Relaxed crystal structures

DyCu4Ag (F-43m), relaxed in r2SCAN:
{"group": "F-43m", "cell": {"a": 7.067}, "sites": [["Dy", "4a", 0, 0, 0], ["Cu", "16e", 0.624, 0.624, 0.624], ["Ag", "4c", 0.25, 0.25, 0.25]]}

DyPdCu4 (F-43m), relaxed in r2SCAN:
{"group": "F-43m", "cell": {"a": 6.995}, "sites": [["Dy", "4a", 0, 0, 0], ["Cu", "16e", 0.624, 0.624, 0.624], ["Pd", "4c", 0.25, 0.25, 0.25]]}

ZrCu5 (F-43m), relaxed in r2SCAN:
{"group": "F-43m", "cell": {"a": 6.824}, "sites": [["Zr", "4a", 0, 0, 0], ["Cu", "16e", 0.6241, 0.6241, 0.6241], ["Cu", "4c", 0.25, 0.25, 0.25]]}

CeCu4Ag (F-43m), relaxed in r2SCAN:
{"group": "F-43m", "cell": {"a": 7.181}, "sites": [["Ce", "4a", 0, 0, 0], ["Cu", "16e", 0.6232, 0.6232, 0.6232], ["Ag", "4c", 0.25, 0.25, 0.25]]}

ThCu5 (F-43m), relaxed in r2SCAN:
{"group": "F-43m", "cell": {"a": 7.109}, "sites": [["Th", "4a", 0, 0, 0], ["Cu", "16e", 0.6228, 0.6228, 0.6228], ["Cu", "4c", 0.25, 0.25, 0.25]]}

UCu5 (F-43m), relaxed in r2SCAN:
{"group": "F-43m", "cell": {"a": 7.017}, "sites": [["U", "4a", 0, 0, 0], ["Cu", "16e", 0.6235, 0.6235, 0.6235], ["Cu", "4c", 0.25, 0.25, 0.25]]}

ThCu4In (F-43m), relaxed in r2SCAN:
{"group": "F-43m", "cell": {"a": 7.346}, "sites": [["Th", "4a", 0, 0, 0], ["Cu", "16e", 0.6243, 0.6243, 0.6243], ["In", "4c", 0.25, 0.25, 0.25]]}

ThMgCu4 (F-43m), relaxed in r2SCAN:
{"group": "F-43m", "cell": {"a": 7.29}, "sites": [["Th", "4a", 0, 0, 0], ["Cu", "16e", 0.6228, 0.6228, 0.6228], ["Mg", "4c", 0.25, 0.25, 0.25]]}

ThCu4Au (F-43m), relaxed in r2SCAN:
{"group": "F-43m", "cell": {"a": 7.21}, "sites": [["Th", "4a", 0, 0, 0], ["Cu", "16e", 0.6234, 0.6234, 0.6234], ["Au", "4c", 0.25, 0.25, 0.25]]}

DyMgCu4 (F-43m), relaxed in r2SCAN:
{"group": "F-43m", "cell": {"a": 7.149}, "sites": [["Dy", "4a", 0, 0, 0], ["Cu", "16e", 0.6238, 0.6238, 0.6238], ["Mg", "4c", 0.25, 0.25, 0.25]]}

MgZrCu4 (F-43m), relaxed in LDA:
{"group": "F-43m", "cell": {"a": 6.884}, "sites": [["Zr", "4a", 0, 0, 0], ["Cu", "16e", 0.6246, 0.6246, 0.6246], ["Mg", "4c", 0.25, 0.25, 0.25]]}

ThCu4Zn (F-43m), relaxed in LDA:
{"group": "F-43m", "cell": {"a": 7.046}, "sites": [["Th", "4a", 0, 0, 0], ["Cu", "16e", 0.623, 0.623, 0.623], ["Zn", "4c", 0.25, 0.25, 0.25]]}

LuCu4Ag (F-43m), relaxed in LDA:
{"group": "F-43m", "cell": {"a": 6.881}, "sites": [["Lu", "4a", 0, 0, 0], ["Cu", "16e", 0.6243, 0.6243, 0.6243], ["Ag", "4c", 0.25, 0.25, 0.25]]}
